Relaxed structures from a DFT study of these cases:
- the Cl-O pair (Cl on Cu's site and interstitial O) in Cu (Fm-3m); 108-site supercell
- Cl on Cu's site in Cu (Fm-3m); 108-site supercell
- interstitial O in Cu (Fm-3m); 108-site supercell

They can include metastable forms, forms that only their symmetry keeps from distorting, and reference structures, such as a clean host or a free molecule. Many lattices were held, and may come from another functional. Learned potentials proposed many of the starting structures, and made any amorphous part.

A supercell with Cl in place of Cu and interstitial O (1 Cl, 107 Cu and 1 O atoms), relaxed in r2SCAN:
109
Lattice="0 0 10.7158 10.7158 0 0 0 10.7158 0" pbc="T T T"
Cu 1.786 5.358 0.001
Cu 1.786 0 1.803
Cu 5.199 0 1.803
Cu 9.089 0 1.803
Cu 0.029 1.809 1.798
Cu 3.543 1.809 1.798
Cu 7.144 1.945 1.803
Cu 1.786 3.585 1.798
Cu 5.335 3.601 1.798
Cu 8.953 3.601 1.798
Cu 0.013 5.358 1.798
Cu 3.559 5.358 1.798
Cu 7.144 5.358 1.803
Cu 1.786 7.131 1.798
Cu 5.335 7.115 1.798
Cu 8.953 7.115 1.798
Cu 7.144 8.771 1.803
Cu 0.029 8.907 1.798
Cu 3.543 8.907 1.798
O 7.144 0 1.913
Cu 0.031 0 3.607
Cu 3.541 0 3.607
Cu 1.786 1.801 3.582
Cu 5.328 1.816 3.608
Cu 8.959 1.816 3.608
Cu 0.014 3.586 3.576
Cu 3.557 3.586 3.576
Cu 7.144 3.603 3.607
Cu 1.786 5.358 3.581
Cu 5.343 5.358 3.582
Cu 8.945 5.358 3.582
Cu 0.014 7.129 3.576
Cu 3.557 7.129 3.576
Cu 7.144 7.113 3.607
Cu 1.786 8.915 3.582
Cu 5.328 8.9 3.608
Cu 8.959 8.9 3.608
Cu 7.144 0 3.824
Cu 1.786 0 5.36
Cu 5.304 0 5.397
Cu 8.983 0 5.397
Cu 0.02 1.806 5.358
Cu 3.551 1.806 5.358
Cu 7.144 1.84 5.397
Cu 1.786 3.586 5.354
Cu 5.338 3.592 5.358
Cu 8.95 3.592 5.358
Cu 0.014 5.358 5.354
Cu 3.558 5.358 5.354
Cu 7.144 5.358 5.36
Cu 1.786 7.13 5.354
Cu 5.338 7.123 5.358
Cu 8.95 7.123 5.358
Cu 0.02 8.91 5.358
Cu 3.551 8.91 5.358
Cu 7.144 8.876 5.397
Cu 0.049 0 7.121
Cu 3.523 0 7.121
Cu 7.144 0 7.068
Cu 1.786 1.806 7.13
Cu 5.33 1.814 7.126
Cu 8.958 1.814 7.126
Cu 0.016 3.588 7.131
Cu 3.556 3.588 7.131
Cu 7.144 3.621 7.121
Cu 1.786 5.358 7.129
Cu 5.338 5.358 7.13
Cu 8.95 5.358 7.13
Cu 0.016 7.128 7.131
Cu 3.556 7.128 7.131
Cu 7.144 7.095 7.121
Cu 1.786 8.91 7.13
Cu 5.33 8.902 7.126
Cu 8.958 8.902 7.126
Cu 5.203 0 8.836
Cu 9.084 0 8.836
Cu 7.144 1.94 8.836
Cu 7.144 8.775 8.836
Cu 1.786 0 8.919
Cu 0.034 1.817 8.915
Cu 3.538 1.817 8.915
Cu 1.786 3.59 8.915
Cu 5.327 3.606 8.915
Cu 8.961 3.606 8.915
Cu 0.018 5.358 8.915
Cu 3.554 5.358 8.915
Cu 7.144 5.358 8.919
Cu 1.786 7.126 8.915
Cu 5.327 7.11 8.915
Cu 8.961 7.11 8.915
Cu 0.034 8.899 8.915
Cu 3.538 8.899 8.915
Cl 7.144 0 10.057
Cu 0.044 0 10.712
Cu 3.528 0 10.712
Cu 1.786 1.808 10.713
Cu 5.271 1.873 10.712
Cu 9.017 1.873 10.712
Cu 0.034 3.606 10.713
Cu 3.538 3.606 10.713
Cu 7.144 3.616 10.712
Cu 5.336 5.358 10.713
Cu 8.952 5.358 10.713
Cu 0.034 7.11 10.713
Cu 3.538 7.11 10.713
Cu 7.144 7.1 10.712
Cu 5.271 8.843 10.712
Cu 9.017 8.843 10.712
Cu 1.786 8.908 10.713

A supercell with Cl in place of Cu and interstitial O (1 Cl, 107 Cu and 1 O atoms), relaxed in r2SCAN:
109
Lattice="0 0 10.7158 10.7158 0 0 0 10.7158 0" pbc="T T T"
Cu 3.547 0 0
Cu 5.29 1.854 0.017
Cu 7.144 3.597 0
O 8.786 9.074 1.642
Cu 1.795 0.021 1.798
Cu 3.555 1.804 1.801
Cu 0.064 1.854 1.799
Cu 1.799 3.592 1.794
Cu 5.34 3.589 1.801
Cu 8.94 3.585 1.796
Cu 0.019 5.346 1.793
Cu 3.552 5.345 1.794
Cu 7.123 5.348 1.798
Cu 8.936 7.026 1.792
Cu 1.798 7.125 1.793
Cu 5.29 7.08 1.799
Cu 0.118 8.924 1.792
Cu 3.559 8.92 1.796
Cu 5.273 0.013 1.868
Cu 9.039 0.246 1.895
Cu 7.131 1.871 1.868
Cu 6.898 8.821 1.895
Cu 0.053 0.024 3.625
Cu 3.541 0.012 3.607
Cu 7.119 0.025 3.618
Cu 1.798 1.811 3.59
Cu 5.338 1.806 3.596
Cu 8.943 1.854 3.636
Cu 0.018 3.595 3.59
Cu 3.563 3.581 3.587
Cu 7.132 3.603 3.607
Cu 5.333 5.346 3.59
Cu 8.937 5.346 3.591
Cu 1.788 5.356 3.585
Cu 0.012 7.131 3.584
Cu 3.549 7.125 3.59
Cu 7.12 7.091 3.625
Cu 1.798 8.923 3.591
Cu 5.29 8.917 3.636
Cu 8.936 8.924 3.69
Cu 1.801 0.011 5.373
Cu 5.337 0.01 5.374
Cu 8.942 0.021 5.367
Cu 0.019 1.811 5.37
Cu 3.567 1.802 5.368
Cu 7.134 1.807 5.374
Cu 1.792 3.583 5.364
Cu 5.342 3.577 5.368
Cu 8.938 3.592 5.371
Cu 7.133 5.343 5.373
Cu 0.013 5.356 5.359
Cu 3.561 5.352 5.364
Cu 1.788 7.131 5.359
Cu 5.333 7.125 5.37
Cu 8.937 7.125 5.37
Cu 0.019 8.923 5.37
Cu 3.552 8.921 5.371
Cu 7.123 8.917 5.367
Cu 0.035 0.012 7.113
Cu 3.558 0.005 7.13
Cu 7.144 0 7.119
Cu 1.796 1.802 7.139
Cu 5.349 1.795 7.141
Cu 8.945 1.804 7.127
Cu 0.015 3.581 7.135
Cu 3.568 3.576 7.14
Cu 7.139 3.585 7.13
Cu 5.342 5.348 7.139
Cu 8.938 5.345 7.124
Cu 1.792 5.352 7.133
Cu 0.018 7.125 7.121
Cu 3.563 7.129 7.135
Cu 7.132 7.109 7.113
Cu 1.799 8.921 7.124
Cu 5.34 8.915 7.127
Cu 8.94 8.92 7.131
Cu 9.012 0.013 8.845
Cu 7.131 8.848 8.845
Cu 1.802 0.01 8.909
Cu 0.024 1.806 8.91
Cu 3.569 1.795 8.921
Cu 7.161 1.854 8.862
Cu 1.796 3.577 8.913
Cu 5.349 3.575 8.921
Cu 8.945 3.589 8.912
Cu 0.019 5.346 8.905
Cu 3.567 5.348 8.913
Cu 7.134 5.342 8.909
Cu 1.798 7.125 8.905
Cu 5.338 7.12 8.91
Cu 8.943 7.08 8.862
Cu 0.064 8.917 8.862
Cu 3.555 8.915 8.912
Cu 5.29 10.699 8.862
Cu 9.039 8.821 10.47
Cl 7.041 0.103 10.613
Cu 0.046 0.025 10.691
Cu 1.802 1.807 10.706
Cu 9.012 1.871 10.703
Cu 0.035 3.603 10.704
Cu 3.558 3.585 10.71
Cu 1.801 5.343 10.705
Cu 5.337 5.342 10.706
Cu 8.942 5.348 10.695
Cu 0.053 7.091 10.692
Cu 3.541 7.109 10.704
Cu 7.119 7.098 10.691
Cu 5.273 8.848 10.703
Cu 1.795 8.917 10.695

A supercell with Cl in place of Cu and interstitial O (1 Cl, 107 Cu and 1 O atoms), relaxed in r2SCAN:
109
Lattice="0 0 10.7158 10.7158 0 0 0 10.7158 0" pbc="T T T"
Cl 6.766 0 0.032
Cu 10.704 0 0.026
Cu 1.759 1.821 0.026
Cu 8.97 1.824 0.004
Cu 5.302 1.931 0.034
Cu 0.005 3.597 0.008
Cu 3.544 3.623 0.027
Cu 7.167 3.598 0.003
Cu 1.769 5.358 0.012
Cu 5.364 5.358 0.013
Cu 8.944 5.358 0.004
Cu 0.005 7.119 0.008
Cu 3.544 7.093 0.027
Cu 7.167 7.118 0.003
Cu 5.302 8.785 0.034
Cu 1.759 8.895 0.026
Cu 8.97 8.892 0.004
Cu 3.475 0 0.26
Cu 8.971 0 1.832
Cu 3.548 1.836 1.847
Cu 10.704 1.801 1.799
Cu 1.766 3.589 1.806
Cu 5.357 3.606 1.821
Cu 8.936 3.583 1.791
Cu 3.554 5.358 1.811
Cu 7.156 5.358 1.799
Cu 10.706 5.358 1.795
Cu 1.766 7.127 1.806
Cu 5.357 7.11 1.821
Cu 8.936 7.133 1.791
Cu 3.548 8.88 1.847
Cu 10.704 8.915 1.799
Cu 1.734 0 1.862
Cu 5.295 0 1.926
Cu 7.161 1.853 1.86
Cu 7.161 8.863 1.86
Cu 0.004 0 3.597
Cu 3.546 0 3.61
Cu 7.163 0 3.599
Cu 1.763 1.81 3.588
Cu 5.359 1.813 3.603
Cu 8.942 1.798 3.576
Cu 3.556 3.594 3.59
Cu 7.156 3.602 3.59
Cu 10.709 3.585 3.574
Cu 1.768 5.358 3.579
Cu 5.355 5.358 3.581
Cu 8.941 5.358 3.571
Cu 3.556 7.122 3.59
Cu 7.156 7.114 3.59
Cu 10.709 7.131 3.574
Cu 1.763 8.905 3.588
Cu 5.359 8.903 3.603
Cu 8.942 8.918 3.576
Cu 1.764 0 5.344
Cu 8.963 0 5.332
Cu 3.555 1.816 5.345
Cu 7.169 1.813 5.339
Cu 5.359 3.598 5.342
Cu 8.945 3.587 5.347
Cu 7.159 5.358 5.344
Cu 10.715 5.358 5.35
Cu 5.359 7.117 5.342
Cu 8.945 7.129 5.347
Cu 3.555 8.9 5.345
Cu 7.169 8.903 5.339
Cu 5.38 0 5.356
Cu 10.714 1.804 5.35
Cu 1.77 3.591 5.351
Cu 3.559 5.358 5.351
Cu 1.77 7.125 5.351
Cu 10.714 8.912 5.35
Cu 3.55 0 7.009
Cu 0 0 7.105
Cu 7.245 0 7.058
Cu 1.764 1.814 7.125
Cu 5.379 1.845 7.079
Cu 8.956 1.809 7.117
Cu 3.561 3.61 7.113
Cu 7.164 3.612 7.105
Cu 10.714 3.588 7.133
Cu 1.77 5.358 7.129
Cu 5.363 5.358 7.123
Cu 8.947 5.358 7.131
Cu 3.561 7.106 7.113
Cu 7.164 7.103 7.105
Cu 10.714 7.128 7.133
Cu 1.764 8.902 7.125
Cu 5.379 8.87 7.079
Cu 8.956 8.907 7.117
Cu 5.556 0 8.674
Cu 7.192 1.88 8.846
Cu 7.192 8.836 8.846
Cu 1.65 0 8.917
Cu 8.983 0 8.889
Cu 10.703 1.81 8.925
Cu 3.566 1.964 8.904
Cu 1.756 3.602 8.925
Cu 5.382 3.616 8.912
Cu 8.946 3.593 8.924
Cu 3.561 5.358 8.921
Cu 7.165 5.358 8.917
Cu 10.71 5.358 8.926
Cu 1.756 7.114 8.925
Cu 5.382 7.1 8.912
Cu 8.946 7.123 8.924
Cu 3.566 8.752 8.904
Cu 10.703 8.906 8.925
O 3.658 0 9.067

A supercell with Cl in place of Cu and interstitial O (1 Cl, 107 Cu and 1 O atoms), relaxed in r2SCAN:
109
Lattice="0 0 10.7158 10.7158 0 0 0 10.7158 0" pbc="T T T"
Cu 3.56 0.002 0.002
Cu 1.832 1.833 0.007
Cu 8.995 1.89 -0.001
Cu 0.031 3.598 0.003
Cu 3.565 3.592 0.002
Cu 1.808 5.341 0.003
Cu 5.323 5.338 0.003
Cu 8.934 5.36 0.006
Cu 0.05 7.072 0.017
Cu 3.557 7.118 0.005
Cu 7.07 7.057 0.003
Cu 1.81 8.914 0.014
Cu 0.163 0.132 0.132
Cl 7.13 0.159 0.159
Cu 8.848 8.595 0.217
Cu 1.832 0.007 1.833
Cu 0.024 1.837 1.837
Cu 3.58 1.805 1.805
Cu 1.805 3.586 1.807
Cu 5.344 3.583 1.8
Cu 8.943 3.6 1.805
Cu 0.028 5.342 1.811
Cu 7.117 5.334 1.812
Cu 3.567 5.356 1.802
Cu 1.799 7.133 1.801
Cu 5.329 7.117 1.806
Cu 0.034 8.894 1.844
Cu 3.573 8.914 1.8
Cu 8.995 -0.001 1.89
Cu 7.151 1.875 1.875
Cu 8.929 7.028 1.893
Cu 7.104 8.828 1.892
Cu 5.294 10.705 1.854
Cu 0.031 0.003 3.598
Cu 3.565 0.002 3.592
Cu 1.805 1.807 3.586
Cu 5.344 1.8 3.583
Cu 8.943 1.805 3.6
Cu 0.022 3.59 3.59
Cu 3.571 3.584 3.584
Cu 7.128 3.598 3.598
Cu 8.937 5.333 3.605
Cu 1.803 5.358 3.586
Cu 5.333 5.356 3.587
Cu 0.023 7.121 3.599
Cu 3.565 7.135 3.585
Cu 7.119 7.098 3.616
Cu 1.804 8.916 3.59
Cu 5.336 8.913 3.596
Cu 8.933 8.907 3.589
Cu 7.135 10.71 3.61
Cu 1.808 0.003 5.341
Cu 5.323 0.003 5.338
Cu 0.028 1.811 5.342
Cu 7.117 1.812 5.334
Cu 8.937 3.605 5.333
Cu 8.936 7.124 5.348
Cu 7.127 8.906 5.347
Cu 8.934 0.006 5.36
Cu 3.567 1.802 5.356
Cu 1.803 3.586 5.358
Cu 5.333 3.587 5.356
Cu 0.022 5.357 5.357
Cu 3.565 5.361 5.361
Cu 7.127 5.358 5.358
Cu 1.798 7.132 5.359
Cu 5.338 7.134 5.366
Cu 0.015 8.915 5.355
Cu 3.569 8.92 5.36
Cu 8.929 1.893 7.028
Cu 0.05 0.017 7.072
Cu 3.557 0.005 7.118
Cu 7.07 0.003 7.057
Cu 1.799 1.801 7.133
Cu 5.329 1.806 7.117
Cu 0.023 3.599 7.121
Cu 3.565 3.585 7.135
Cu 7.119 3.616 7.098
Cu 8.936 5.348 7.124
Cu 1.798 5.359 7.132
Cu 5.338 5.366 7.134
Cu 0.005 7.115 7.115
Cu 3.569 7.137 7.137
Cu 7.14 7.119 7.119
Cu 1.813 8.92 7.118
Cu 5.336 8.917 7.126
Cu 8.921 8.908 7.09
Cu 8.848 0.217 8.595
Cu 7.104 1.892 8.828
Cu 0.106 8.83 8.83
Cu 1.81 0.014 8.914
Cu 0.034 1.844 8.894
Cu 3.573 1.8 8.914
Cu 1.804 3.59 8.916
Cu 5.336 3.596 8.913
Cu 8.933 3.589 8.907
Cu 7.127 5.347 8.906
Cu 0.015 5.355 8.915
Cu 3.569 5.36 8.92
Cu 1.813 7.118 8.92
Cu 5.336 7.126 8.917
Cu 8.921 7.09 8.908
Cu 3.562 8.925 8.925
Cu 7.104 8.861 8.861
Cu 5.309 10.714 8.867
O 9.623 9.874 9.874
Cu 5.294 1.854 10.705
Cu 7.135 3.61 10.71
Cu 5.309 8.867 10.714
